Relaxed structures from a DFT study of interstitial H in amorphous In-Ga-Zn oxide (In:Ga:Zn = 4:2:3)

They can include metastable forms and reference structures, such as a clean host or a free molecule. Learned potentials proposed many of the starting structures, and made any amorphous part.

A periodic cell (Ga16HIn32O96Zn24, charge +1), relaxed in HSE06:
169
Lattice="12.9054 0 0 0 12.9054 0 0 0 12.9054" pbc="T T T"
O 2.133 12.266 0.01
O 9.493 1.628 0.087
O 11.157 4.048 0.08
Ga 11.37 5.877 0.092
O 11.171 8.986 0.08
O 12.025 11.943 0.162
O 8.621 10.485 0.344
O 0.224 6.561 0.437
O 2.55 4.29 0.608
In 8.99 8.318 0.715
In 0.266 8.715 0.808
In 6.37 10.438 0.755
H 12.688 11.647 0.812
O 6.653 1.038 0.862
In 11.337 1.137 0.911
O 5.171 6.247 0.942
O 0.553 1.292 1.115
Zn 6.25 2.946 1.139
O 9.984 6.531 1.121
O 6.95 8.392 1.113
O 3.441 1.819 1.334
O 2.285 9.01 1.332
Ga 3.122 0.004 1.398
In 10.563 10.646 1.363
O 4.6 11.822 1.424
Zn 8.388 0.589 1.481
Zn 1.646 2.883 1.543
O 7.981 3.827 1.493
Zn 3.901 5.028 1.895
O 10.062 12.552 1.98
O 12.591 10.315 2.121
In 6.309 6.992 2.5
O 5.228 3.763 2.618
Zn 0.82 6.095 2.57
O 9.619 9.168 2.614
O 6.982 11.209 2.635
O 12.013 5.35 2.741
O 2.708 6.189 2.902
O 11.517 1.765 3.041
Ga 8.465 3.287 3.112
Zn 2.477 8.305 3.068
Ga 5.411 12.027 3.086
Zn 4.23 2.115 3.186
In 10.142 6.234 3.206
O 2.42 12.876 3.161
O 8.576 1.427 3.363
O 1.131 3.107 3.402
O 8.102 6.496 3.447
In 0.607 0.992 3.453
O 0.514 7.892 3.463
O 5.512 0.764 3.849
In 8.108 9.886 3.809
In 11.948 3.652 3.876
Ga 12.876 10.471 3.9
In 10.247 0.208 3.995
O 9.846 4.165 3.969
O 6.335 8.621 3.983
O 4.298 10.979 4.112
O 12.285 12.231 4.178
O 5.449 5.998 4.376
O 7.274 3.393 4.588
Zn 7.092 1.377 4.673
Ga 5.489 4.131 4.679
Ga 2.89 11.994 4.75
O 3.877 3.157 4.8
Zn 3.481 6.327 4.752
O 3.236 8.286 4.852
O 9.089 11.489 4.894
Ga 12.473 7.759 5.027
O 11.809 9.493 5.032
O 1.464 10.756 5.071
O 10.998 6.672 5.152
In 7.249 7.112 5.257
In 4.971 9.426 5.325
O 1.151 1.201 5.503
In 1.915 3.39 5.514
Zn 8.853 4.055 5.708
O 8.508 8.814 5.731
O 12.76 3.897 5.757
O 10.809 0.718 5.93
O 2.496 5.401 6.09
In 10.158 10.09 6.22
In 12.619 12.61 6.283
O 3.504 12.676 6.306
O 6.357 10.819 6.351
O 8.34 5.748 6.452
In 2.113 9.272 6.501
Zn 7.861 12.053 6.454
O 7.919 1.136 6.604
O 5.822 4.1 6.622
O 0.662 7.724 6.588
O 9.996 3.222 6.99
In 10.026 6.734 7.038
O 6.282 7.634 7.062
O 3.958 9.816 7.088
Ga 9.756 1.435 7.208
Zn 2.358 1.006 7.268
Zn 4.727 11.604 7.338
Ga 1.662 6.294 7.442
O 11.57 11.109 7.428
Zn 6.909 2.593 7.522
In 11.91 3.832 7.603
O 10.577 8.523 7.63
O 2.532 2.985 7.66
In 7.278 9.406 7.654
O 8.773 10.902 7.774
Zn 4.331 3.644 7.85
In 6.692 5.671 7.949
O 0.723 0.015 8.004
O 0.575 5.17 8.42
O 1.332 9.895 8.448
In 12.254 9.294 8.463
O 10.861 5.499 8.554
O 2.763 7.14 8.66
O 10.372 0.759 8.806
O 5.462 2.188 8.794
O 7.767 3.905 8.775
Zn 10.233 11.576 8.952
O 3.006 0.553 9.116
O 5.444 11.97 9.084
O 12.604 2.659 9.168
O 5.196 4.92 9.185
O 8.158 6.716 9.161
Zn 12.377 0.745 9.357
In 1.956 11.733 9.363
Ga 4.741 0.674 9.572
In 1.609 3.325 9.579
Ga 12.299 5.995 9.776
O 0.016 7.707 9.768
O 6.901 9.47 9.776
Zn 3.89 6.078 9.95
In 9.233 5.028 9.961
In 1.994 8.53 10.103
O 11.197 9.998 10.132
In 6.485 3.358 10.385
O 10.164 3.245 10.53
Ga 7.349 7.756 10.454
O 3.197 10.352 10.451
Zn 5.209 10.577 10.48
O 0.43 12.402 10.645
O 2.942 4.431 10.717
O 9.568 12.084 10.731
In 9.504 1.237 10.834
O 7.438 1.515 10.857
O 0.136 4.689 10.992
Zn 10.794 8.342 11.111
O 10.9 6.347 11.165
O 5.91 6.926 11.174
In 8.325 10.592 11.184
O 4.728 1.069 11.393
O 1.8 2.084 11.408
Ga 11.814 3.3 11.358
O 8.759 8.445 11.445
Zn 12.377 10.838 11.416
O 2.968 7.166 11.491
O 7.949 4.655 11.611
O 11.997 1.507 11.735
O 0.965 9.556 11.844
O 6.522 11.597 11.814
Ga 6.379 0.545 12.038
Ga 0.87 0.65 12.124
In 1.739 5.586 12.126
In 3.591 2.778 12.173
O 5.496 3.638 12.282
Zn 6.348 5.456 12.424
Zn 4.66 7.688 12.524
O 4.804 9.595 12.486
In 2.835 10.305 12.646
Zn 9.172 3.641 12.87

A periodic cell (Ga16HIn32O96Zn24, charge +1), relaxed in r2SCAN:
169
Lattice="12.9054 0 0 0 12.9054 0 0 0 12.9054" pbc="T T T"
O 11.203 9.016 0.033
O 2.163 12.233 0.019
O 9.437 1.65 0.09
O 11.133 4.055 0.095
Ga 11.357 5.885 0.116
O 11.998 12.084 0.07
O 8.659 10.535 0.339
O 0.218 6.556 0.432
O 2.541 4.261 0.596
In 9.037 8.399 0.734
In 0.297 8.714 0.794
In 6.396 10.478 0.752
O 6.632 1.044 0.869
In 11.277 1.096 0.9
O 5.16 6.251 0.931
O 0.535 1.325 1.12
Zn 6.248 2.948 1.142
O 9.974 6.562 1.117
O 6.97 8.428 1.108
O 3.445 1.814 1.314
O 2.351 8.917 1.303
In 10.732 10.744 1.296
O 4.609 11.79 1.445
Ga 3.141 12.896 1.399
Zn 8.34 0.531 1.507
O 7.953 3.879 1.491
Zn 1.639 2.881 1.559
Zn 3.903 5.019 1.891
O 10.005 12.546 2.005
O 12.645 10.236 2.151
In 6.307 7.022 2.481
O 5.216 3.759 2.608
Zn 0.826 6.068 2.602
O 9.704 9.228 2.612
O 7.007 11.265 2.646
O 12.006 5.354 2.706
O 2.711 6.158 2.899
O 11.486 1.764 3.033
Ga 8.454 3.294 3.096
Zn 2.491 8.296 3.065
Ga 5.404 12.017 3.122
O 2.458 0.016 3.169
Zn 4.212 2.106 3.176
In 10.144 6.267 3.205
In 0.581 0.965 3.407
O 8.55 1.437 3.364
O 1.119 3.108 3.4
O 8.101 6.518 3.436
O 0.552 7.848 3.506
In 8.149 9.905 3.783
O 5.496 0.773 3.858
In 11.924 3.651 3.857
Ga 12.882 10.463 3.913
In 10.231 0.218 4.011
O 9.829 4.184 3.962
O 6.34 8.66 3.966
O 4.274 11.022 4.181
O 12.259 12.216 4.151
O 5.437 6.013 4.358
O 7.257 3.403 4.576
Zn 7.076 1.38 4.681
Ga 5.48 4.139 4.662
Zn 3.48 6.325 4.749
O 3.88 3.144 4.793
Ga 2.881 12.093 4.81
O 3.23 8.289 4.851
O 9.084 11.503 4.921
Ga 12.483 7.74 5.05
O 11.846 9.486 5.083
O 1.444 10.839 5.129
O 11.001 6.657 5.162
In 7.231 7.125 5.243
In 4.975 9.424 5.346
O 1.206 1.143 5.465
In 1.91 3.372 5.488
O 12.757 3.893 5.741
Zn 8.819 4.061 5.693
O 8.528 8.797 5.743
O 10.85 0.74 5.934
O 2.509 5.394 6.089
In 10.166 10.109 6.232
In 12.661 12.585 6.272
O 8.307 5.749 6.443
O 6.362 10.825 6.362
O 3.525 12.726 6.392
In 2.1 9.296 6.489
Zn 7.847 12.073 6.464
O 7.92 1.147 6.596
O 5.809 4.121 6.61
O 0.661 7.722 6.62
O 9.947 3.232 6.979
In 9.982 6.767 7.029
O 6.235 7.662 7.04
O 3.949 9.827 7.114
Ga 9.764 1.432 7.203
Zn 2.357 1.031 7.337
Zn 4.749 11.597 7.347
Ga 1.687 6.309 7.436
Zn 6.93 2.616 7.506
O 11.585 11.125 7.451
O 2.537 2.989 7.635
In 11.863 3.834 7.571
O 10.551 8.543 7.663
In 7.302 9.403 7.664
Zn 4.33 3.643 7.819
O 8.776 10.93 7.784
In 6.659 5.695 7.94
O 0.766 0.015 8.01
O 0.57 5.186 8.402
O 1.337 9.87 8.448
O 10.852 5.517 8.538
In 12.25 9.293 8.482
O 2.783 7.102 8.693
O 10.398 0.782 8.8
O 5.459 2.185 8.752
O 7.751 3.932 8.768
Zn 10.255 11.601 8.952
O 12.633 2.639 9.086
O 8.141 6.755 9.136
O 5.436 11.973 9.093
O 5.169 4.9 9.187
O 2.967 0.611 9.285
Zn 12.396 0.743 9.39
In 1.957 11.695 9.36
In 1.558 3.481 9.485
Ga 4.767 0.684 9.57
Ga 12.274 6 9.77
O 0.012 7.699 9.791
O 6.889 9.477 9.785
In 9.222 5.059 9.955
Zn 3.934 6.082 10.004
In 2 8.519 10.111
O 11.153 9.983 10.137
In 6.469 3.373 10.381
O 3.224 10.34 10.438
O 10.174 3.277 10.489
Ga 7.333 7.763 10.468
Zn 5.223 10.568 10.493
H 2.3 1.233 10.633
O 0.402 12.334 10.615
O 2.929 4.362 10.75
O 9.563 12.106 10.702
In 9.533 1.257 10.832
O 7.447 1.537 10.832
O 0.146 4.666 10.972
Zn 10.782 8.32 11.092
O 10.89 6.331 11.164
O 5.882 6.911 11.157
In 8.35 10.595 11.172
O 1.852 1.798 11.336
O 4.752 1.102 11.391
Ga 11.786 3.322 11.381
O 2.992 7.145 11.5
O 8.756 8.433 11.452
Zn 12.275 10.825 11.481
O 7.947 4.677 11.617
O 11.98 1.53 11.68
O 0.977 9.556 11.827
O 6.53 11.621 11.799
Ga 6.412 0.565 12.029
In 1.728 5.6 12.143
In 3.596 2.769 12.198
Ga 0.64 0.352 12.291
O 5.498 3.661 12.297
Zn 6.365 5.467 12.448
Zn 4.665 7.702 12.544
O 4.84 9.598 12.46
In 2.853 10.283 12.648
Zn 9.145 3.648 12.878

A periodic cell (Ga16HIn32O96Zn24, charge +1), relaxed in HSE06:
169
Lattice="12.9054 0 0 0 12.9054 0 0 0 12.9054" pbc="T T T"
O 11.201 9.039 0.029
O 2.162 12.217 0.036
O 9.479 1.648 0.079
O 11.123 4.094 0.085
Ga 11.348 5.917 0.097
O 11.995 12.089 0.066
O 8.645 10.549 0.338
O 0.213 6.567 0.425
O 2.535 4.259 0.586
In 9.034 8.425 0.743
In 0.284 8.728 0.791
In 6.382 10.474 0.761
O 6.655 1.053 0.856
In 11.303 1.082 0.902
O 5.183 6.263 0.951
O 0.543 1.311 1.134
Zn 6.25 2.955 1.139
O 9.995 6.604 1.131
O 6.978 8.438 1.127
O 3.444 1.812 1.318
O 2.322 8.937 1.298
In 10.728 10.755 1.295
Ga 3.134 12.896 1.409
Zn 8.37 0.565 1.492
O 7.968 3.857 1.502
O 4.618 11.819 1.452
Zn 1.652 2.87 1.57
Zn 3.91 5.028 1.884
O 10.026 12.558 2.007
O 12.623 10.234 2.155
In 6.331 7.028 2.493
O 5.216 3.757 2.61
Zn 0.814 6.075 2.59
O 9.691 9.273 2.597
O 12.005 5.332 2.723
O 6.987 11.235 2.654
O 2.707 6.157 2.893
O 11.504 1.76 3.041
Ga 8.461 3.288 3.109
Zn 2.475 8.283 3.054
Ga 5.411 12.032 3.119
O 2.452 0.018 3.181
Zn 4.225 2.109 3.189
In 10.149 6.236 3.202
In 0.588 0.97 3.43
O 8.566 1.436 3.37
O 1.127 3.1 3.411
O 8.117 6.53 3.448
O 0.539 7.843 3.493
In 8.15 9.907 3.784
O 5.509 0.775 3.869
In 11.935 3.639 3.865
Ga 12.873 10.471 3.913
In 10.24 0.214 4.008
O 9.838 4.172 3.966
O 6.35 8.648 3.981
O 4.285 11.03 4.17
O 12.27 12.224 4.174
O 5.455 6.009 4.365
O 7.264 3.403 4.582
Zn 7.092 1.386 4.685
Ga 5.488 4.142 4.671
Zn 3.483 6.327 4.741
O 3.881 3.162 4.8
O 3.241 8.291 4.833
Ga 2.878 12.065 4.8
O 9.092 11.501 4.916
Ga 12.482 7.748 5.037
O 11.838 9.486 5.07
O 1.459 10.802 5.094
O 11.004 6.663 5.151
In 7.247 7.129 5.255
In 4.971 9.435 5.315
O 1.175 1.166 5.485
In 1.913 3.38 5.495
O 12.757 3.889 5.745
Zn 8.832 4.071 5.698
O 8.523 8.814 5.727
O 10.831 0.74 5.931
O 2.504 5.396 6.085
In 10.165 10.095 6.223
In 12.633 12.611 6.285
O 6.355 10.816 6.367
O 3.494 12.697 6.387
O 8.331 5.76 6.453
In 2.105 9.292 6.472
Zn 7.858 12.052 6.46
O 7.921 1.135 6.609
O 5.829 4.114 6.619
O 0.682 7.723 6.588
O 9.958 3.226 6.983
In 10.015 6.753 7.021
O 6.281 7.638 7.064
O 3.954 9.799 7.083
Ga 9.761 1.432 7.209
Zn 2.338 1.02 7.334
Zn 4.734 11.576 7.341
Ga 1.681 6.314 7.425
O 11.573 11.123 7.43
Zn 6.921 2.598 7.524
O 2.546 2.987 7.637
In 11.866 3.834 7.568
O 10.582 8.527 7.634
In 7.287 9.402 7.659
Zn 4.343 3.642 7.827
O 8.774 10.899 7.773
In 6.681 5.682 7.953
O 0.75 12.902 8.011
O 0.563 5.194 8.393
O 1.336 9.869 8.433
O 10.851 5.507 8.538
In 12.248 9.313 8.476
O 2.768 7.098 8.691
O 10.398 0.779 8.804
O 5.454 2.18 8.773
O 7.751 3.917 8.779
Zn 10.235 11.592 8.944
O 12.652 2.644 9.061
O 5.4 11.97 9.095
O 5.182 4.906 9.193
O 8.143 6.726 9.173
O 2.95 0.592 9.285
Zn 12.405 0.756 9.402
In 1.941 11.687 9.363
In 1.552 3.504 9.461
Ga 4.744 0.68 9.575
Ga 12.267 6.011 9.764
O 0.011 7.705 9.755
O 6.891 9.475 9.779
In 9.22 5.037 9.956
Zn 3.913 6.07 9.99
In 1.988 8.511 10.102
O 11.162 10 10.122
In 6.471 3.363 10.388
O 3.202 10.325 10.436
O 10.182 3.266 10.492
Ga 7.339 7.768 10.471
Zn 5.208 10.565 10.494
H 2.305 1.227 10.64
O 0.411 12.338 10.623
O 2.907 4.351 10.742
O 9.512 12.11 10.679
In 9.524 1.253 10.829
O 7.448 1.537 10.846
O 0.135 4.68 10.965
Zn 10.761 8.347 11.09
O 10.89 6.356 11.155
O 5.895 6.927 11.175
In 8.322 10.606 11.187
O 4.752 1.109 11.389
O 1.873 1.781 11.351
Ga 11.782 3.333 11.399
O 2.975 7.13 11.495
O 8.746 8.459 11.462
Zn 12.284 10.828 11.482
O 7.947 4.658 11.612
O 12.013 1.552 11.694
O 0.97 9.543 11.82
O 6.51 11.616 11.81
Ga 6.402 0.562 12.03
In 1.718 5.593 12.14
In 3.592 2.77 12.199
Ga 0.656 0.357 12.296
O 5.488 3.661 12.287
Zn 6.36 5.468 12.435
Zn 4.658 7.698 12.541
O 4.816 9.602 12.484
In 2.832 10.275 12.639
Zn 9.149 3.644 12.881

A periodic cell (Ga16HIn32O96Zn24, charge -1), relaxed in r2SCAN:
169
Lattice="12.9054 0 0 0 12.9054 0 0 0 12.9054" pbc="T T T"
Zn 9.187 3.632 0.009
O 9.479 1.627 0.096
O 11.17 4.061 0.116
Ga 11.378 5.894 0.131
O 11.193 8.892 0.098
O 11.782 11.962 0.06
O 8.643 10.475 0.325
O 0.247 6.557 0.456
O 2.546 4.302 0.61
In 9.048 8.328 0.731
In 6.425 10.405 0.698
O 6.658 1.002 0.814
In 0.318 8.733 0.792
In 11.306 0.959 0.871
O 5.16 6.24 0.92
O 0.524 1.292 1.1
Zn 6.248 2.89 1.148
O 9.957 6.487 1.143
O 6.982 8.351 1.083
O 3.382 1.832 1.264
O 2.362 8.959 1.33
In 10.683 10.683 1.325
O 4.478 11.688 1.319
Ga 3.096 0.016 1.368
Zn 8.358 0.524 1.491
Zn 1.569 2.902 1.468
O 7.963 3.813 1.512
Zn 3.896 5.028 1.885
O 9.975 12.505 2.058
O 12.628 10.218 2.169
In 6.311 6.98 2.486
O 5.237 3.792 2.585
Zn 0.83 6.071 2.593
O 9.65 9.195 2.623
O 6.939 11.21 2.592
O 12.01 5.343 2.733
O 2.72 6.174 2.913
O 11.479 1.739 3.032
Ga 5.317 11.977 2.975
Zn 4.099 2.214 3.091
Ga 8.434 3.237 3.132
Zn 2.49 8.303 3.085
O 2.379 12.831 3.116
In 10.137 6.214 3.235
O 5.35 0.813 3.421
In 0.574 0.965 3.397
O 8.495 1.382 3.366
O 1.13 3.099 3.355
O 8.093 6.453 3.444
O 0.558 7.834 3.528
In 8.113 9.918 3.8
In 11.931 3.621 3.857
Ga 12.875 10.46 3.924
In 10.208 0.226 4.048
O 9.821 4.127 3.987
O 6.344 8.622 3.961
O 4.278 10.969 4.109
O 12.256 12.212 4.17
O 5.453 5.984 4.375
Zn 6.888 1.216 4.525
O 7.238 3.292 4.604
Ga 5.508 4.107 4.685
Ga 2.891 12.033 4.739
O 3.877 3.166 4.768
Zn 3.502 6.319 4.755
O 3.233 8.279 4.874
O 9.086 11.484 4.913
Ga 12.48 7.734 5.066
O 11.839 9.478 5.091
O 1.452 10.808 5.115
O 10.999 6.651 5.183
In 7.245 7.1 5.247
In 4.974 9.409 5.351
O 1.188 1.196 5.453
In 1.925 3.39 5.487
H 6.468 0.182 5.658
Zn 8.825 3.969 5.744
O 12.808 3.973 5.706
O 8.554 8.753 5.746
O 10.874 0.774 5.959
O 2.55 5.406 6.115
In 10.153 10.124 6.232
O 6.372 10.71 6.344
In 12.659 12.605 6.268
O 3.568 12.737 6.266
O 8.333 5.707 6.428
Zn 7.77 12.203 6.427
In 2.091 9.299 6.524
O 5.836 4.093 6.625
O 0.665 7.722 6.633
O 10.09 3.293 6.997
O 6.257 7.63 7.047
O 8.141 1.163 7.093
In 9.974 6.77 7.056
O 3.924 9.883 7.104
Zn 2.403 1.023 7.252
Ga 9.906 1.498 7.333
Zn 4.8 11.64 7.269
O 11.584 11.134 7.449
Zn 6.979 2.579 7.545
Ga 1.718 6.32 7.456
O 2.557 2.994 7.622
In 11.983 3.912 7.575
In 7.339 9.392 7.649
O 10.559 8.555 7.675
O 8.761 10.965 7.726
Zn 4.346 3.652 7.835
In 6.697 5.678 7.939
O 0.816 12.894 7.968
O 0.627 5.21 8.441
In 12.242 9.331 8.512
O 1.334 9.903 8.487
O 10.896 5.555 8.562
O 2.8 7.18 8.68
O 5.475 2.231 8.794
O 7.791 3.969 8.801
O 10.57 0.776 8.887
Zn 10.221 11.642 8.91
O 5.456 11.986 9.043
O 3.021 0.634 9.134
O 12.688 2.652 9.062
O 8.194 6.762 9.117
O 5.19 4.933 9.175
Zn 12.487 0.75 9.356
In 2.029 11.75 9.369
Ga 4.776 0.698 9.544
In 1.654 3.304 9.577
Ga 12.319 6.011 9.789
O 0.013 7.733 9.837
O 6.912 9.456 9.769
In 9.269 5.07 9.982
Zn 3.923 6.103 9.963
In 2.009 8.568 10.139
O 11.178 10.027 10.183
In 6.504 3.385 10.391
Zn 5.252 10.584 10.445
O 10.216 3.284 10.511
Ga 7.363 7.744 10.454
O 3.256 10.376 10.458
O 9.456 12.123 10.621
O 0.474 12.405 10.625
O 2.976 4.435 10.717
In 9.582 1.258 10.841
O 7.492 1.559 10.837
O 0.157 4.683 10.986
Zn 10.849 8.338 11.116
O 10.911 6.338 11.187
O 5.923 6.888 11.154
In 8.38 10.554 11.155
O 4.768 1.068 11.372
O 1.775 2.097 11.432
Ga 11.83 3.323 11.41
O 8.789 8.405 11.439
O 2.993 7.171 11.494
Zn 12.351 10.914 11.482
O 11.991 1.52 11.685
O 7.988 4.682 11.652
O 6.544 11.589 11.764
O 1.012 9.604 11.855
Ga 6.442 0.539 11.974
Ga 0.843 0.626 12.134
In 1.748 5.595 12.12
In 3.605 2.764 12.155
O 5.513 3.641 12.299
O 4.867 9.555 12.428
Zn 6.385 5.449 12.461
Zn 4.676 7.67 12.517
In 2.918 10.344 12.693
O 2.148 12.298 12.853

A periodic cell (Ga16HIn32O96Zn24, charge -1), relaxed in HSE06:
169
Lattice="12.9054 0 0 0 12.9054 0 0 0 12.9054" pbc="T T T"
Zn 9.19 3.627 0.013
O 11.748 11.952 0.049
O 9.522 1.624 0.082
O 11.158 4.096 0.106
Ga 11.369 5.925 0.114
O 11.186 8.905 0.094
O 8.623 10.484 0.322
O 0.239 6.571 0.45
O 2.538 4.306 0.601
In 9.046 8.347 0.738
In 6.416 10.393 0.705
O 6.68 1.013 0.808
In 0.303 8.752 0.787
In 11.335 0.941 0.863
O 5.181 6.253 0.942
O 0.534 1.286 1.095
Zn 6.25 2.899 1.149
O 6.994 8.353 1.098
O 9.976 6.523 1.158
O 3.381 1.834 1.262
O 2.33 8.985 1.328
In 10.668 10.692 1.323
O 4.474 11.713 1.322
Ga 3.084 0.021 1.371
Zn 8.39 0.562 1.481
Zn 1.583 2.896 1.483
O 7.979 3.79 1.525
Zn 3.9 5.041 1.878
O 9.998 12.521 2.06
O 12.601 10.219 2.172
In 6.334 6.985 2.5
O 5.23 3.79 2.585
Zn 0.816 6.084 2.583
O 9.631 9.236 2.607
O 6.915 11.178 2.597
O 12.011 5.323 2.752
O 2.714 6.176 2.909
O 11.504 1.735 3.043
Ga 5.317 11.987 2.965
Zn 4.112 2.214 3.102
Ga 8.439 3.231 3.149
Zn 2.474 8.295 3.076
O 2.374 12.845 3.124
In 10.141 6.183 3.235
O 5.358 0.813 3.427
In 0.582 0.972 3.423
O 8.514 1.382 3.375
O 1.14 3.088 3.367
O 8.108 6.462 3.459
O 0.545 7.834 3.521
In 8.111 9.923 3.803
In 11.945 3.611 3.867
Ga 12.864 10.465 3.922
In 10.219 0.223 4.046
O 9.831 4.115 3.992
O 6.352 8.611 3.976
O 4.279 10.975 4.093
O 12.269 12.218 4.192
O 5.469 5.98 4.382
Zn 6.896 1.217 4.522
O 7.243 3.292 4.61
Ga 5.514 4.111 4.699
Zn 3.504 6.321 4.749
Ga 2.886 12.013 4.729
O 3.878 3.182 4.776
O 3.247 8.28 4.857
O 9.098 11.48 4.907
Ga 12.476 7.741 5.058
O 11.831 9.478 5.08
O 1.464 10.774 5.08
O 11.001 6.654 5.174
In 7.258 7.105 5.26
In 4.969 9.426 5.32
O 1.168 1.211 5.474
In 1.932 3.393 5.503
H 6.475 0.173 5.659
Zn 8.842 3.981 5.748
O 12.812 3.958 5.712
O 8.547 8.768 5.729
O 10.859 0.773 5.958
O 2.544 5.408 6.114
In 10.15 10.111 6.224
O 6.361 10.699 6.345
In 12.635 12.624 6.282
O 3.546 12.716 6.257
O 8.352 5.717 6.439
Zn 7.783 12.189 6.425
In 2.095 9.295 6.504
O 5.853 4.089 6.636
O 0.685 7.723 6.605
O 10.102 3.284 7.002
O 8.144 1.157 7.102
In 10.003 6.755 7.051
O 6.302 7.608 7.073
O 3.923 9.863 7.074
Zn 2.389 1.007 7.252
Ga 9.904 1.495 7.339
Zn 4.785 11.626 7.268
Ga 1.711 6.323 7.45
O 11.574 11.127 7.431
Zn 6.973 2.558 7.571
O 2.568 2.99 7.637
In 11.987 3.91 7.574
O 10.588 8.537 7.646
In 7.324 9.393 7.643
O 8.761 10.934 7.716
Zn 4.362 3.65 7.847
In 6.715 5.665 7.952
O 0.798 12.878 7.971
O 0.615 5.218 8.433
In 12.241 9.342 8.504
O 1.332 9.896 8.472
O 10.892 5.543 8.563
O 2.787 7.175 8.682
O 5.472 2.225 8.818
O 7.79 3.956 8.814
O 10.569 0.77 8.893
Zn 10.207 11.629 8.905
O 12.705 2.657 9.04
O 5.447 11.983 9.043
O 3.026 0.58 9.113
O 5.204 4.938 9.184
O 8.195 6.733 9.153
Zn 12.49 0.763 9.364
In 2.009 11.732 9.368
Ga 4.765 0.688 9.551
In 1.649 3.322 9.572
Ga 12.312 6.019 9.784
O 0.013 7.736 9.809
O 6.913 9.453 9.763
In 9.267 5.05 9.985
Zn 3.907 6.095 9.952
In 1.998 8.559 10.132
O 11.19 10.04 10.164
In 6.51 3.375 10.4
Zn 5.239 10.584 10.439
O 10.217 3.272 10.515
Ga 7.368 7.75 10.455
O 3.239 10.361 10.457
O 9.414 12.122 10.601
O 0.485 12.413 10.631
O 2.958 4.442 10.714
In 9.57 1.249 10.836
O 7.49 1.556 10.855
O 0.146 4.693 10.984
Zn 10.829 8.362 11.114
O 10.909 6.356 11.178
O 5.933 6.905 11.171
In 8.349 10.567 11.167
O 4.767 1.076 11.372
O 1.811 2.095 11.403
Ga 11.82 3.334 11.425
O 8.779 8.431 11.445
O 2.975 7.166 11.494
Zn 12.357 10.921 11.479
O 7.988 4.666 11.649
O 12.028 1.54 11.691
O 1.005 9.599 11.848
O 6.522 11.584 11.776
Ga 6.429 0.535 11.982
Ga 0.872 0.647 12.123
In 1.737 5.595 12.119
In 3.607 2.775 12.157
O 5.508 3.645 12.289
Zn 6.381 5.455 12.45
Zn 4.668 7.668 12.517
O 4.843 9.558 12.461
In 2.899 10.342 12.687
O 2.147 12.294 12.856
